Relaxed structures: Im-3m Ta(100) on P42/mnm RuIn3(100)

5 cells of Ta(100) on 1 of RuIn3(100), with [012] along [010]; the film is strained by −1.2% and −4.9% in the plane and +4.2% along its normal. The learned potential PET-MAD placed the film on the substrate, for up to three pairs of terminations. DFT then relaxed up to 6 Å on each side of the interface, with the rest of the substrate held and the rest of the film rigid, and the same atoms of each slab alone.

The interface (In42Ru14Ta35), relaxed in r2SCAN+rVV10:
91
Lattice="7.0078 0 0 0 7.279 0 0 0 50.4" pbc="T T F"
In 6.764 3.637 7.577
In 2.44 1.848 8.728
In 2.437 5.421 8.729
Ru 4.455 3.637 8.852
In 5.97 5.622 9.846
In 5.971 1.656 9.851
Ru 1.137 7.277 10.135
In 3.499 3.637 11.184
In 3.541 7.277 11.161
In 1.053 1.759 12.219
In 1.056 5.516 12.218
Ru 5.916 0.001 12.257
In 4.592 1.917 13.56
Ru 2.413 3.639 13.557
In 4.592 5.362 13.56
In 0 0 14.648
In 0 3.639 14.648
In 2.416 1.917 15.737
Ru 4.595 3.639 15.739
In 2.416 5.362 15.737
Ru 1.091 0 17.061
In 5.92 1.722 17.064
In 5.92 5.557 17.064
In 3.504 0 18.152
In 3.504 3.639 18.152
Ru 5.917 0 19.243
In 1.088 1.722 19.241
In 1.088 5.557 19.241
In 4.592 1.917 20.568
Ru 2.413 3.639 20.565
In 4.592 5.362 20.568
In 0 0 21.656
In 0 3.639 21.656
In 2.416 1.917 22.744
Ru 4.595 3.639 22.747
In 2.416 5.362 22.744
Ru 1.091 0 24.069
In 5.92 1.722 24.072
In 5.92 5.557 24.072
In 3.504 0 25.16
In 3.504 3.639 25.16
In 1.088 1.722 26.248
In 1.088 5.557 26.248
Ru 5.917 0 26.251
In 4.73 5.211 27.5
In 4.259 1.673 27.634
Ru 2.43 3.719 27.59
In 6.961 3.458 28.431
In 6.773 0.104 28.77
In 2.408 6.035 29.103
Ru 4.595 3.279 29.774
In 3.627 0.871 30.692
In 2.124 3.701 30.66
In 5.315 5.588 30.757
In 6.69 2.176 31.017
Ru 0.909 6.78 31.317
Ta 4.398 3.154 32.602
Ta 3.02 6.03 32.74
Ta 0.266 4.627 32.77
Ta 5.839 0.152 32.872
Ta 1.703 1.603 32.872
Ta 6.535 2.392 34.441
Ta 3.762 0.922 34.519
Ta 2.35 3.826 34.474
Ta 5.124 5.266 34.478
Ta 0.949 6.729 34.531
Ta 5.849 0.184 36.188
Ta 1.632 1.638 36.191
Ta 4.45 3.096 36.211
Ta 0.241 4.552 36.183
Ta 3.033 5.999 36.204
Ta 3.738 0.905 37.936
Ta 6.541 2.361 37.936
Ta 2.336 3.817 37.936
Ta 5.139 5.272 37.936
Ta 0.935 6.728 37.936
Ta 5.839 0.177 39.669
Ta 1.634 1.633 39.669
Ta 4.437 3.088 39.669
Ta 0.232 4.544 39.669
Ta 3.035 6 39.669
Ta 3.735 0.905 41.385
Ta 6.538 2.361 41.385
Ta 2.333 3.817 41.385
Ta 5.136 5.272 41.385
Ta 0.932 6.728 41.385
Ta 5.836 0.179 42.928
Ta 1.631 1.634 42.928
Ta 4.434 3.09 42.928
Ta 0.23 4.546 42.928
Ta 3.033 6.002 42.928

The strained slab of Im-3m Ta(100) alone (Ta35), relaxed in r2SCAN+rVV10:
35
Lattice="7.0078 0 0 0 7.279 0 0 0 23.04" pbc="T T F"
Ta 5.844 0.179 6.48
Ta 1.639 1.635 6.481
Ta 4.442 3.091 6.481
Ta 0.237 4.547 6.481
Ta 3.04 6.003 6.481
Ta 3.742 0.907 8.046
Ta 6.545 2.363 8.046
Ta 2.341 3.819 8.046
Ta 5.144 5.275 8.046
Ta 0.939 6.731 8.046
Ta 5.845 0.18 9.753
Ta 1.64 1.635 9.753
Ta 4.444 3.091 9.753
Ta 0.239 4.547 9.753
Ta 3.042 6.003 9.753
Ta 3.743 0.907 11.518
Ta 6.546 2.363 11.518
Ta 2.342 3.819 11.518
Ta 5.145 5.275 11.518
Ta 0.94 6.731 11.518
Ta 5.844 0.179 13.251
Ta 1.639 1.635 13.251
Ta 4.442 3.091 13.251
Ta 0.238 4.547 13.251
Ta 3.041 6.002 13.251
Ta 3.74 0.907 14.966
Ta 6.543 2.363 14.966
Ta 2.339 3.819 14.966
Ta 5.142 5.275 14.966
Ta 0.937 6.731 14.966
Ta 5.841 0.181 16.51
Ta 1.636 1.637 16.51
Ta 4.439 3.093 16.51
Ta 0.235 4.548 16.51
Ta 3.038 6.004 16.51
